Relaxed point defects in C4H4O3N2 (P212121)

Each is one defect in a periodic cell, named by the atoms that it adds and removes. Nearby atoms may have rearranged, and its site needn't be the most stable one. Unless it was free, the lattice is the bulk crystal's, which may come from another functional.

One interstitial H atom (C32H33N16O24, charge -1), loosely relaxed in r2SCAN+rVV10:
105
Lattice="4.7802 -7.0091 0 -4.7802 -7.0091 0 0 0 -14.4794" pbc="T T T"
O 0.92 -3.974 -14.252
H -1.366 -2.23 -14.251
H -1.389 -9.438 -14.21
O 0.934 -11.169 -14.086
C 0.123 -4.384 -13.428
C 0.111 -11.56 -13.267
C -1.276 -2.326 -13.17
C -1.3 -9.509 -13.126
O 0.826 -6.709 -13.043
N -0.916 -3.699 -12.855
N -0.948 -10.867 -12.763
H -0.529 -8.817 -12.775
C 0.072 -5.786 -12.805
H -0.514 -1.637 -12.796
H -2.249 -9.253 -12.658
H 2.549 -9.114 -12.699
O -3.926 -6.818 -12.694
C 0.04 -12.922 -12.536
C -1.613 -4.521 -11.973
N -0.98 -5.749 -11.93
C 3.11 -4.7 -11.882
N 3.728 -5.901 -11.731
H -1.402 -6.532 -11.41
O 2.048 -4.358 -11.352
O -2.61 -4.222 -11.341
H 1.081 -7.128 -10.954
H 3.176 -7.02 -10.816
H 1.275 -9.801 -10.704
H 1.372 -3.031 -10.452
O -2.169 -7.72 -10.407
O 2.819 -7.762 -10.179
N 0.862 -9.053 -10.144
C 1.45 -7.734 -10.119
N 0.955 -2.255 -9.914
C -3.18 -8.05 -9.804
C -0.076 -9.248 -9.198
O -0.789 -10.229 -9.016
H -2.56 -5.675 -8.993
C -0.107 -2.342 -9.046
H 0.504 -12.216 -8.933
N -3.877 -7.27 -8.892
N 0.901 -7.188 -8.87
O -0.852 -3.283 -8.878
H 2.225 -5.594 -8.775
H 0.512 -5.11 -8.829
C -3.526 -5.901 -8.547
C -0.098 -7.946 -8.391
C 1.22 -5.846 -8.435
C -0.121 -0.981 -8.322
O -0.886 -7.661 -7.485
H -3.461 -5.821 -7.463
O 3.92 -7.624 -7.429
H 1.189 -5.83 -7.347
H -0.967 -11.598 -7.14
H -1.04 -4.684 -7.052
O 1.45 -9.969 -6.884
O 1.472 -2.932 -6.947
C -1.065 -11.603 -6.055
C 2.268 -9.567 -6.089
C -2.489 -9.543 -6.147
C -1.1 -4.63 -5.967
H 2.946 -5.304 -5.746
H -0.115 -11.866 -5.595
N -1.429 -10.259 -5.629
H -1.867 -5.317 -5.603
N -1.435 -3.266 -5.585
O -3.232 -7.262 -5.512
O 1.533 -7.276 -5.453
H -0.139 -4.886 -5.526
C -2.454 -8.187 -5.416
C 2.31 -8.203 -5.366
C -0.725 -9.484 -4.731
C -0.718 -2.482 -4.706
N -1.376 -8.283 -4.577
N 3.409 -8.292 -4.552
O 0.305 -9.794 -4.141
O 0.328 -2.782 -4.137
H -0.964 -7.52 -4.023
H 3.828 -7.525 -4.009
H 0.972 -10.996 -3.213
H 0.992 -4 -3.216
O -0.286 -13.27 -3.131
O -0.316 -6.251 -3.114
N 1.391 -4.769 -2.657
N 1.376 -11.755 -2.643
C -4.042 -5.96 -2.531
C 0.729 -5.969 -2.54
H 0.153 -8.401 -1.828
C -2.319 -4.678 -1.816
C 2.494 -4.714 -1.849
O -1.497 -10.81 -1.727
H 1.876 -8.829 -1.668
N 1.441 -6.782 -1.675
O -1.539 -3.756 -1.688
H 0.159 -1.375 -1.726
H -2.893 -8.802 -1.595
N -3.336 -6.756 -1.648
C 1.088 -8.151 -1.331
C -3.675 -8.117 -1.26
C 2.523 -6.097 -1.161
C -2.274 -6.053 -1.126
O 3.351 -6.518 -0.382
H 0.968 -8.226 -0.252
O -1.449 -6.463 -0.338
H -3.765 -8.153 -0.176

One interstitial O atom (C32H32N16O25, charge -2), loosely relaxed in r2SCAN+rVV10:
105
Lattice="4.7802 -7.0091 0 -4.7802 -7.0091 0 0 0 -14.4794" pbc="T T T"
O 0.748 -3.333 -14.452
H -1.182 -9.513 -14.203
O 0.967 -11.367 -14.117
H 2.979 -9.088 -14.149
C 0.107 -3.926 -13.596
O 1.267 -6.025 -13.546
C 0.167 -11.698 -13.247
C -1.168 -9.581 -13.115
C 3.14 -9.249 -13.084
C 0.372 -5.327 -13.075
N -0.975 -3.509 -12.901
N -0.843 -10.946 -12.736
H -2.152 -9.336 -12.721
H -0.44 -8.886 -12.693
H 3.758 -8.438 -12.696
O -3.983 -6.994 -12.667
H 2.187 -9.268 -12.564
C 0.061 -13.042 -12.476
N -0.507 -5.611 -12.088
C -1.354 -4.548 -11.996
C -1.549 -11.719 -11.774
N 3.798 -5.935 -11.608
O 0.888 -7.641 -11.361
H 0.19 -6.904 -11.377
O -2.331 -4.425 -11.258
O 2.223 -4.281 -11.214
H 3.057 -7.101 -10.75
H 1.395 -10.145 -10.401
O -2.204 -7.862 -10.336
H 1.268 -3.125 -10.337
C 1.383 -8.001 -10.134
O 2.743 -7.85 -10.113
N 1.001 -9.384 -9.836
C -3.228 -8.141 -9.754
N 0.86 -2.334 -9.819
H -2.663 -5.713 -9.179
H 1.921 -5.618 -9.135
H 0.179 -5.26 -9.081
C -0.061 -9.462 -9.021
N 0.712 -7.3 -9.013
H 0.424 -12.281 -8.853
N -3.925 -7.317 -8.857
C -0.183 -2.362 -8.934
O -0.795 -10.415 -8.775
C 0.968 -5.913 -8.696
O -0.943 -3.276 -8.691
C -3.541 -5.944 -8.578
C -0.196 -8.065 -8.401
C -0.177 -0.976 -8.27
H 1.021 -5.812 -7.61
O -0.978 -7.734 -7.502
H -3.32 -5.839 -7.516
O 3.863 -7.582 -7.386
H -1.067 -11.678 -7.02
H -1.062 -4.699 -6.979
O 1.409 -2.969 -6.875
O 1.398 -10.008 -6.776
C -2.538 -9.551 -6.107
C 2.245 -9.581 -6.026
C -1.15 -11.623 -5.936
C -1.123 -4.634 -5.895
N -1.476 -10.25 -5.571
O -3.257 -7.246 -5.551
H 2.844 -5.286 -5.584
H -0.203 -11.893 -5.475
O 1.535 -7.275 -5.45
H -1.899 -5.309 -5.526
N -1.449 -3.265 -5.525
C -2.48 -8.169 -5.432
H -0.167 -4.896 -5.447
C 2.313 -8.199 -5.344
C -0.761 -9.447 -4.709
C -0.716 -2.468 -4.67
N -1.396 -8.235 -4.599
N 3.414 -8.275 -4.532
O 0.269 -9.73 -4.108
H -0.973 -7.463 -4.063
O 0.339 -2.754 -4.115
H 3.852 -7.5 -4.009
H 0.976 -10.945 -3.291
O -0.202 -13.248 -3.228
O -0.278 -6.211 -3.165
H 1 -3.952 -3.129
N 1.422 -11.699 -2.747
C 0.768 -5.96 -2.569
C -3.963 -5.92 -2.624
N 1.411 -4.745 -2.62
H 0.16 -8.386 -1.885
C -2.273 -4.58 -1.926
N 1.505 -6.808 -1.779
N -3.222 -6.683 -1.755
C 2.532 -4.727 -1.834
O -1.526 -3.629 -1.816
H 0.312 -1.342 -1.756
O -1.44 -10.838 -1.722
H 1.852 -8.859 -1.602
H -2.732 -8.71 -1.569
C 1.076 -8.132 -1.357
C -3.539 -8.026 -1.297
C 2.608 -6.151 -1.245
C -2.178 -5.947 -1.227
O 3.492 -6.634 -0.58
O -1.342 -6.336 -0.446
H 0.899 -8.113 -0.282
H -3.656 -8.001 -0.217

One interstitial O atom (C32H32N16O25, charge -1, atomic moments summing to 0.8 μB), loosely relaxed in r2SCAN+rVV10:
105
Lattice="4.7802 -7.0091 0 -4.7802 -7.0091 0 0 0 -14.4794" pbc="T T T"
O 0.783 -3.427 -14.374
H -1.208 -9.521 -14.235
H 3.032 -9.082 -14.19
O 0.989 -11.366 -14.079
C 0.077 -3.964 -13.551
O 1.2 -6.109 -13.402
C 0.164 -11.689 -13.239
C -1.173 -9.577 -13.147
C 3.149 -9.244 -13.121
C 0.298 -5.422 -12.971
N -1.016 -3.531 -12.908
N -0.859 -10.941 -12.753
H -2.142 -9.314 -12.726
H -0.422 -8.892 -12.75
H 3.776 -8.458 -12.699
H 2.177 -9.245 -12.632
O -3.991 -6.994 -12.645
C 0.037 -13.054 -12.468
N -0.625 -5.611 -12.034
C -1.459 -4.532 -11.992
C 3.186 -4.71 -11.822
N 3.748 -5.937 -11.638
O 0.808 -7.682 -11.343
H 0.031 -7.058 -11.27
O -2.452 -4.389 -11.298
O 2.159 -4.289 -11.292
H 3.013 -7.104 -10.785
H 1.375 -10.157 -10.374
H 1.324 -3.094 -10.35
O -2.167 -7.818 -10.325
O 2.719 -7.879 -10.172
C 1.37 -8.021 -10.106
N 0.988 -9.391 -9.811
N 0.912 -2.308 -9.831
C -3.191 -8.109 -9.742
H -2.644 -5.681 -9.121
H 1.956 -5.63 -9.119
H 0.212 -5.264 -9.083
C -0.082 -9.455 -8.992
N 0.731 -7.304 -8.99
C -0.149 -2.357 -8.966
H 0.431 -12.27 -8.805
O -0.829 -10.402 -8.781
N -3.897 -7.3 -8.848
O -0.919 -3.274 -8.774
C 0.997 -5.915 -8.687
C -3.528 -5.931 -8.536
C -0.195 -8.055 -8.372
C -0.161 -0.974 -8.288
H 1.042 -5.806 -7.602
O -0.974 -7.713 -7.483
H -3.319 -5.847 -7.471
O 3.854 -7.586 -7.428
H -1.07 -11.703 -7.001
H -1.071 -4.687 -6.993
O 1.407 -2.975 -6.869
O 1.399 -9.997 -6.804
C -2.546 -9.564 -6.09
C 2.237 -9.57 -6.043
C -1.155 -11.639 -5.918
C -1.129 -4.623 -5.909
N -1.482 -10.265 -5.558
H 2.836 -5.3 -5.568
H -0.21 -11.905 -5.452
O -3.266 -7.256 -5.539
O 1.516 -7.264 -5.473
H -1.902 -5.3 -5.538
H -0.17 -4.881 -5.466
N -1.458 -3.254 -5.54
C -2.49 -8.179 -5.418
C 2.296 -8.186 -5.365
C -0.763 -9.46 -4.7
C -0.734 -2.454 -4.68
N 3.398 -8.258 -4.552
N -1.403 -8.248 -4.587
O 0.272 -9.745 -4.107
H -0.975 -7.47 -4.071
O 0.312 -2.74 -4.108
H 3.84 -7.483 -4.04
H 1.018 -10.946 -3.278
O -0.165 -13.255 -3.2
O -0.258 -6.191 -3.168
H 1.042 -3.941 -3.218
N 1.463 -11.698 -2.728
N 1.456 -4.728 -2.695
C -3.926 -5.92 -2.608
C 0.797 -5.933 -2.604
H 0.2 -8.36 -1.924
C 2.574 -4.707 -1.907
C -2.243 -4.578 -1.894
O -1.414 -10.81 -1.759
N 1.528 -6.772 -1.783
H 0.345 -1.339 -1.771
N -3.185 -6.689 -1.732
O -1.504 -3.625 -1.746
H 1.894 -8.822 -1.635
H -2.701 -8.719 -1.586
C 1.109 -8.106 -1.384
C -3.506 -8.038 -1.299
C 2.634 -6.117 -1.279
C -2.148 -5.952 -1.208
O 3.477 -6.564 -0.535
O -1.32 -6.327 -0.407
H 0.92 -8.111 -0.31
H -3.622 -8.034 -0.216

One interstitial N atom (C32H32N17O24, charge +1), loosely relaxed in r2SCAN+rVV10:
105
Lattice="4.7802 -7.0091 0 -4.7802 -7.0091 0 0 0 -14.4794" pbc="T T T"
H -0.672 -9.098 -14.32
H -1.04 -2.428 -14.268
O 1.133 -11.092 -14.154
O 0.927 -4.498 -14.167
C 0.257 -11.419 -13.385
C 0.042 -4.777 -13.398
C -0.967 -9.24 -13.283
C -1.074 -2.518 -13.183
H -2.017 -8.972 -13.143
O 0.34 -7.219 -13.059
N -0.79 -10.633 -12.929
H 2.724 -9.229 -12.813
C -0.295 -6.14 -12.768
N -0.892 -3.925 -12.838
C 0.09 -12.77 -12.658
O -3.942 -6.715 -12.705
H -0.299 -1.907 -12.715
N -0.045 -8.468 -12.398
C -1.613 -11.371 -12.07
C -1.695 -4.601 -11.958
N -1.26 -5.952 -11.909
N 3.734 -5.605 -11.907
H -0.56 -8.195 -11.559
O 2.117 -3.985 -11.576
H -1.754 -6.647 -11.28
H 3.301 -6.323 -11.303
O -2.641 -4.203 -11.317
H 1.36 -2.997 -10.397
H 1.472 -9.944 -10.299
O -2.145 -7.757 -10.316
O 2.606 -7.591 -10.336
N 0.961 -2.245 -9.826
N 1.074 -9.204 -9.717
C -3.183 -8.051 -9.707
C 1.639 -7.951 -9.669
C -0.059 -9.289 -8.951
C -0.153 -2.306 -9.026
O -0.858 -10.2 -8.899
H -2.552 -5.642 -8.88
H 2.165 -5.53 -8.895
O -0.952 -3.211 -8.935
H 0.498 -12.2 -8.837
N -3.876 -7.248 -8.836
N 0.898 -7.174 -8.795
H 0.421 -5.131 -8.816
C -3.526 -5.884 -8.46
C 1.207 -5.795 -8.447
C -0.15 -7.907 -8.272
C -0.183 -0.931 -8.328
O -0.998 -7.515 -7.5
O 3.777 -7.525 -7.542
H -3.483 -5.828 -7.374
H 1.272 -5.717 -7.364
H -1.121 -11.679 -7.061
H -1.087 -4.714 -7.011
O 1.385 -10.003 -6.889
O 1.37 -2.915 -6.925
C 2.202 -9.596 -6.087
C -2.596 -9.548 -6.104
C -1.194 -11.625 -5.976
C -1.162 -4.646 -5.928
N -1.535 -10.261 -5.598
O 1.475 -7.295 -5.554
H -1.935 -5.33 -5.569
H 2.815 -5.304 -5.62
N -1.51 -3.28 -5.571
H -0.237 -11.88 -5.525
O -3.319 -7.26 -5.502
H -0.208 -4.894 -5.467
C -2.541 -8.184 -5.387
C 2.254 -8.213 -5.412
C -0.807 -9.486 -4.709
C -0.787 -2.473 -4.704
N -1.444 -8.272 -4.571
N 3.353 -8.266 -4.595
O 0.224 -9.802 -4.13
H -0.997 -7.506 -4.052
H 3.774 -7.484 -4.079
O 0.247 -2.771 -4.121
H 1.064 -10.988 -3.277
O -0.279 -13.212 -3.179
O -0.125 -6.279 -3.178
H 1.065 -3.954 -3.177
N 1.466 -11.767 -2.735
N 1.506 -4.725 -2.654
C 0.904 -5.967 -2.603
C -4 -5.947 -2.629
H 2.225 -8.787 -1.972
H 0.472 -8.467 -2.011
C -2.22 -4.736 -1.912
H 0.18 -1.385 -1.908
N -3.293 -6.787 -1.768
N 1.658 -6.785 -1.763
C 2.576 -4.652 -1.804
H -2.889 -8.833 -1.658
O -1.418 -3.844 -1.736
O -1.477 -10.715 -1.573
C 1.414 -8.197 -1.536
C -3.683 -8.134 -1.383
C -2.227 -6.122 -1.244
C 2.662 -6.058 -1.18
H 1.38 -8.394 -0.465
O -1.446 -6.557 -0.413
H -3.846 -8.153 -0.305
O 3.445 -6.445 -0.331

One interstitial N atom (C32H32N17O24, charge +3), loosely relaxed in r2SCAN+rVV10:
105
Lattice="4.7802 -7.0091 0 -4.7802 -7.0091 0 0 0 -14.4794" pbc="T T T"
N 1.02 -9.799 -14.375
H -0.812 -2.308 -14.23
O 1.07 -4.306 -14.126
O 0.96 -11.109 -14.027
H -1.466 -9.196 -14.008
C 0.209 -4.624 -13.327
C -1.035 -2.453 -13.172
C 0.036 -11.43 -13.145
C -1.374 -9.349 -12.931
H 2.703 -9.203 -12.941
N -0.821 -3.849 -12.856
N -0.958 -10.724 -12.684
O 0.812 -6.932 -12.664
O -3.943 -6.69 -12.749
H -0.594 -8.677 -12.555
C 0.077 -5.973 -12.574
H -0.385 -1.808 -12.571
C 0.037 -12.818 -12.542
H -2.318 -9.192 -12.413
C -1.603 -4.582 -11.958
N -1.031 -5.818 -11.781
C 3.056 -4.601 -11.789
N 3.711 -5.788 -11.722
O -2.642 -4.19 -11.447
O 2.021 -4.279 -11.261
H 3.325 -6.58 -11.163
H -1.491 -6.541 -11.202
H 1.372 -10.006 -10.396
O -2.28 -7.726 -10.283
O 2.618 -7.722 -10.256
H 1.235 -3.01 -10.29
N 0.933 -9.246 -9.864
N 0.836 -2.226 -9.769
C -3.289 -8.024 -9.663
C 1.568 -8.032 -9.708
C -0.182 -9.337 -9.083
O -0.976 -10.249 -9.006
H 0.404 -12.177 -8.851
H -2.646 -5.633 -8.873
H 2.121 -5.63 -8.865
H 0.379 -5.21 -8.861
C -0.239 -2.282 -8.935
N 0.829 -7.256 -8.826
N -3.976 -7.223 -8.759
O -1.035 -3.182 -8.799
C 1.143 -5.88 -8.454
C -3.623 -5.844 -8.438
C -0.237 -7.964 -8.337
C -0.252 -0.891 -8.218
O -1.062 -7.601 -7.525
O 3.732 -7.507 -7.391
H 1.162 -5.807 -7.369
H -3.584 -5.74 -7.356
H -1.165 -11.64 -7.038
H -1.22 -4.684 -7.04
O 1.329 -9.934 -6.935
O 1.333 -2.911 -6.898
C -2.635 -9.524 -6.092
C 2.14 -9.545 -6.123
C -1.226 -11.588 -5.952
C -1.238 -4.608 -5.955
N -1.563 -10.218 -5.576
H 2.776 -5.258 -5.593
N -1.577 -3.235 -5.595
H -0.265 -11.845 -5.508
O 1.394 -7.256 -5.519
O -3.39 -7.236 -5.479
H -1.992 -5.288 -5.546
H -0.257 -4.836 -5.541
C 2.17 -8.174 -5.405
C -2.597 -8.144 -5.377
C -0.852 -9.428 -4.695
C -0.878 -2.467 -4.684
N -1.493 -8.213 -4.57
N 3.231 -8.266 -4.522
O 0.175 -9.737 -4.093
H 3.748 -7.46 -4.14
H -1.059 -7.426 -4.082
O 0.152 -2.768 -4.097
H 0.997 -11.044 -3.318
O -0.112 -6.054 -3.254
O -0.283 -13.299 -3.106
H 1.071 -3.716 -3.037
H 1.064 -8.426 -2.874
N 1.442 -11.798 -2.767
C 0.902 -5.739 -2.689
C -3.977 -6.01 -2.617
N 1.51 -4.529 -2.565
C 1.827 -7.958 -2.244
N 1.781 -6.693 -2.002
C -2.248 -4.701 -1.956
H 0.382 -1.486 -1.931
H 2.636 -8.528 -1.789
N -3.213 -6.799 -1.776
C 2.636 -4.518 -1.756
O -1.565 -3.716 -1.717
O -1.388 -10.616 -1.527
H -2.686 -8.792 -1.527
C -3.548 -8.147 -1.345
C -2.133 -6.091 -1.294
C 2.77 -5.942 -1.231
H 1.793 -9.871 -0.582
O -1.297 -6.469 -0.5
O 3.474 -6.412 -0.391
H -3.78 -8.133 -0.279

One interstitial N atom (C32H32N17O24, charge -1), loosely relaxed in r2SCAN+rVV10:
105
Lattice="4.7802 -7.0091 0 -4.7802 -7.0091 0 0 0 -14.4794" pbc="T T T"
H -1.341 -9.306 -14.275
H -1.365 -2.296 -14.289
O 0.937 -4.079 -14.193
O 0.988 -11.059 -14.145
C 0.135 -4.437 -13.35
C 0.163 -11.445 -13.336
C -1.244 -9.379 -13.193
C -1.227 -2.338 -13.21
H -0.421 -1.666 -12.908
N -0.901 -10.745 -12.838
H -0.465 -8.699 -12.84
O -3.901 -6.73 -12.79
O 0.825 -6.737 -12.77
N -0.899 -3.702 -12.829
H -2.186 -9.125 -12.71
H 2.639 -9.058 -12.696
C 0.098 -12.82 -12.645
C 0.072 -5.796 -12.624
C -1.653 -11.549 -11.983
N 3.766 -5.752 -11.852
C -1.628 -4.473 -11.926
N -1.002 -5.694 -11.784
O 2.064 -4.229 -11.47
O -2.656 -4.137 -11.363
H 3.35 -6.537 -11.278
H -1.439 -6.448 -11.228
O -2.313 -7.698 -10.515
H 1.301 -3.005 -10.497
H 1.405 -9.77 -10.418
O 2.786 -7.753 -10.416
N 0.984 -9.025 -9.855
C -3.289 -8.03 -9.859
N 0.879 -2.252 -9.944
C 1.707 -7.858 -9.767
O -0.761 -10.366 -9.306
C -0.172 -9.295 -9.169
H 2.801 -5.608 -9.231
H 1.189 -4.846 -9.109
C -0.173 -2.351 -9.074
N -3.997 -7.246 -8.964
N 1.179 -6.917 -8.971
H 0.582 -12.157 -8.915
O -0.914 -3.296 -8.907
H -2.528 -5.786 -8.828
C 1.834 -5.642 -8.739
C -3.558 -5.935 -8.507
C -0.21 -0.98 -8.375
C -0.648 -8.171 -8.304
N 0.004 -7.027 -8.263
O -1.744 -8.315 -7.682
H 1.944 -5.522 -7.665
O 3.823 -7.639 -7.481
H -3.599 -5.934 -7.418
H -0.852 -11.67 -6.971
H -1.017 -4.711 -7.01
O 1.387 -10.012 -6.887
O 1.287 -3.162 -6.68
C 2.197 -9.608 -6.082
C -2.612 -9.669 -6.015
C -1.087 -11.666 -5.906
C -1.173 -4.67 -5.933
H 2.881 -5.358 -5.7
H -1.978 -5.351 -5.645
N -1.491 -10.329 -5.511
O 1.474 -7.296 -5.51
N -1.523 -3.307 -5.549
C -2.56 -8.267 -5.387
C 2.238 -8.229 -5.386
O -3.384 -7.374 -5.429
H -0.25 -4.946 -5.43
H -0.208 -11.951 -5.332
C -0.765 -9.492 -4.7
C -0.824 -2.519 -4.654
N -1.409 -8.282 -4.63
N 3.321 -8.311 -4.55
O 0.279 -9.76 -4.1
H -1.006 -7.498 -4.112
H 3.747 -7.541 -4.024
O 0.181 -2.822 -4.023
H 0.963 -10.997 -3.226
H 0.984 -4.02 -3.218
O -0.292 -13.289 -3.092
O -0.285 -6.29 -3.083
N 1.384 -11.761 -2.664
N 1.412 -4.782 -2.666
C -4.033 -5.965 -2.532
C 0.758 -5.986 -2.525
C -2.302 -4.67 -1.845
C 2.5 -4.704 -1.841
H 0.202 -1.376 -1.754
O -1.506 -10.789 -1.706
H 0.177 -8.385 -1.739
N -3.303 -6.753 -1.652
O -1.531 -3.742 -1.715
H -2.851 -8.797 -1.631
H 1.894 -8.828 -1.592
N 1.478 -6.776 -1.639
C -3.634 -8.12 -1.283
C 1.12 -8.133 -1.258
C 2.543 -6.073 -1.131
C -2.245 -6.04 -1.141
O 3.36 -6.463 -0.321
O -1.428 -6.425 -0.329
H -3.723 -8.178 -0.2
H 1.018 -8.179 -0.176

One interstitial N atom (C32H32N17O24, charge -3), loosely relaxed in r2SCAN+rVV10:
105
Lattice="4.7802 -7.0091 0 -4.7802 -7.0091 0 0 0 -14.4794" pbc="T T T"
H -1.417 -2.473 -14.385
O 0.943 -11.258 -14.256
H -1.214 -9.472 -14.285
O 1.145 -4.006 -13.948
C 0.194 -11.591 -13.348
C -1.321 -2.49 -13.302
C -1.18 -9.496 -13.198
C 0.273 -4.45 -13.17
H -0.562 -1.772 -12.985
N -0.96 -3.826 -12.869
N -0.8 -10.837 -12.792
H -2.172 -9.293 -12.803
H 2.509 -9.235 -12.835
H -0.469 -8.774 -12.785
O -3.933 -6.895 -12.791
C 0.148 -12.925 -12.584
C 0.27 -5.63 -12.364
O 1.265 -6.459 -12.196
C -1.685 -4.594 -11.997
C -1.424 -11.547 -11.771
N -0.919 -5.696 -11.711
N -0.83 -12.781 -11.639
N 0.787 -7.705 -11.544
O -2.804 -4.353 -11.514
H -1.258 -6.51 -11.19
H 3.425 -6.626 -11.088
O 2.422 -4.114 -11.104
H 1.349 -10.043 -10.577
O -2.273 -7.716 -10.365
O 2.859 -7.697 -10.388
H 1.287 -2.987 -10.437
C 1.538 -7.901 -10.343
N 1.089 -9.259 -9.972
N 0.807 -2.213 -9.96
C -3.318 -8.016 -9.815
H 2.203 -5.543 -9.159
C 0.059 -9.278 -9.114
N 0.905 -7.154 -9.115
H 0.484 -5.089 -9.13
C -0.269 -2.291 -9.11
H -2.686 -5.668 -8.988
H 0.393 -12.166 -8.861
N -4.038 -7.23 -8.93
O -0.981 -3.256 -8.919
O -0.682 -10.219 -8.833
C 1.226 -5.801 -8.752
C -0.025 -7.882 -8.502
C -3.648 -5.89 -8.529
C -0.319 -0.927 -8.404
H 1.251 -5.726 -7.662
O -0.808 -7.53 -7.604
O 3.729 -7.579 -7.5
H -3.552 -5.862 -7.445
H -1.107 -11.641 -7.078
H -0.964 -4.658 -7.053
O 1.426 -2.861 -6.982
O 1.397 -10.066 -6.771
C -2.536 -9.481 -6.163
C -1.204 -11.596 -5.995
C 2.234 -9.618 -6.008
C -1.056 -4.63 -5.968
H 2.779 -5.253 -5.657
N -1.503 -10.224 -5.622
O -3.236 -7.191 -5.574
H -1.822 -5.338 -5.648
N -1.421 -3.285 -5.554
H -0.266 -11.887 -5.527
C -2.47 -8.138 -5.464
H -0.105 -4.89 -5.508
O 1.488 -7.337 -5.406
C 2.277 -8.265 -5.323
C -0.787 -9.47 -4.713
C -0.692 -2.487 -4.701
N -1.399 -8.245 -4.613
N 3.409 -8.317 -4.543
O 0.382 -2.76 -4.16
O 0.211 -9.808 -4.08
H -0.988 -7.492 -4.041
H 3.816 -7.539 -4
H 0.965 -11.063 -3.252
H 0.925 -4 -3.158
O -0.305 -13.322 -3.135
O -0.368 -6.291 -3.045
N 1.407 -11.835 -2.735
C -4.029 -6.021 -2.575
N 1.307 -4.759 -2.582
C 0.668 -5.959 -2.449
C -2.291 -4.731 -1.89
C 2.416 -4.673 -1.758
O -1.526 -3.783 -1.791
O -1.564 -10.748 -1.722
N -3.311 -6.797 -1.694
H 0.149 -1.386 -1.702
H -2.912 -8.852 -1.589
H 0.117 -8.354 -1.598
H 1.849 -8.751 -1.53
N 1.377 -6.71 -1.537
C -3.67 -8.137 -1.262
C 1.073 -8.077 -1.161
C -2.254 -6.064 -1.16
C 2.473 -5.994 -1.058
O -1.481 -6.445 -0.301
O 3.326 -6.439 -0.292
H -3.743 -8.146 -0.177
H 1.018 -8.152 -0.074

One interstitial N atom (C32H32N17O24, charge +2, atomic moments summing to 0.7 μB), loosely relaxed in r2SCAN+rVV10:
105
Lattice="4.7802 -7.0091 0 -4.7802 -7.0091 0 0 0 -14.4794" pbc="T T T"
N 0.971 -9.787 -14.413
H -0.799 -2.283 -14.184
O 1.103 -4.289 -14.115
O 0.952 -11.139 -14.036
H -1.529 -9.218 -13.979
C 0.243 -4.622 -13.315
C 0.036 -11.442 -13.155
C -0.975 -2.438 -13.119
C -1.388 -9.363 -12.91
H 2.788 -9.162 -12.842
O -3.94 -6.702 -12.77
N -0.776 -3.848 -12.83
N -0.952 -10.744 -12.683
O 0.84 -6.935 -12.712
H -0.605 -8.691 -12.553
C 0.098 -5.982 -12.606
C 0.044 -12.834 -12.539
H -0.271 -1.829 -12.544
H -2.312 -9.217 -12.358
C -1.583 -4.596 -11.964
N -1.019 -5.842 -11.82
C 3.078 -4.612 -11.766
N 3.732 -5.804 -11.707
O -2.625 -4.207 -11.456
H -1.476 -6.559 -11.231
O 2.043 -4.298 -11.238
H 3.337 -6.594 -11.142
H 1.379 -10.001 -10.388
O -2.308 -7.703 -10.293
O 2.598 -7.708 -10.267
H 1.231 -3.002 -10.262
N 0.922 -9.242 -9.874
N 0.817 -2.217 -9.762
C -3.314 -8.012 -9.665
C 1.547 -8.024 -9.715
C -0.201 -9.328 -9.091
O -0.98 -10.256 -9.026
H -2.663 -5.628 -8.867
H 2.098 -5.621 -8.864
H 0.359 -5.198 -8.86
C -0.266 -2.271 -8.922
H 0.393 -12.158 -8.829
N -4.006 -7.209 -8.771
N 0.799 -7.246 -8.848
O -1.05 -3.185 -8.792
C 1.119 -5.878 -8.464
C -0.266 -7.974 -8.359
C -3.639 -5.842 -8.434
C -0.277 -0.899 -8.227
O -1.083 -7.605 -7.541
O 3.715 -7.506 -7.392
H -3.594 -5.754 -7.35
H 1.135 -5.817 -7.378
H -1.17 -11.614 -7.048
H -1.235 -4.643 -7.038
O 1.307 -9.929 -6.907
O 1.303 -2.918 -6.845
C -2.651 -9.521 -6.06
C 2.121 -9.529 -6.107
C -1.229 -11.586 -5.961
C -1.25 -4.591 -5.951
N -1.57 -10.227 -5.556
H -1.997 -5.285 -5.556
H 2.774 -5.266 -5.62
N -1.595 -3.228 -5.565
H -0.268 -11.855 -5.528
O 1.393 -7.237 -5.511
H -0.266 -4.823 -5.55
C -2.6 -8.153 -5.356
C 2.158 -8.165 -5.406
O -3.387 -7.235 -5.427
C -0.847 -9.439 -4.693
C -0.897 -2.467 -4.658
N -1.479 -8.222 -4.56
N 3.21 -8.259 -4.493
H 3.759 -7.451 -4.167
O 0.185 -9.751 -4.089
H -1.03 -7.437 -4.087
O 0.126 -2.769 -4.056
H 1.001 -11.029 -3.324
O -0.104 -6.062 -3.267
O -0.278 -13.279 -3.111
H 1.057 -3.723 -3.031
H 1.092 -8.438 -2.93
N 1.448 -11.782 -2.769
C 0.916 -5.751 -2.71
C -3.968 -5.995 -2.628
N 1.507 -4.535 -2.566
C 1.865 -7.969 -2.312
N 1.801 -6.706 -2.04
C -2.239 -4.693 -1.961
H 0.39 -1.477 -1.95
H 2.662 -8.546 -1.848
N -3.207 -6.789 -1.79
C 2.632 -4.526 -1.755
O -1.551 -3.713 -1.717
O -1.398 -10.621 -1.518
H -2.68 -8.785 -1.54
C -3.542 -8.139 -1.36
C -2.122 -6.087 -1.31
C 2.772 -5.958 -1.251
H 1.784 -9.845 -0.57
O -1.278 -6.476 -0.53
O 3.479 -6.432 -0.415
H -3.777 -8.127 -0.295
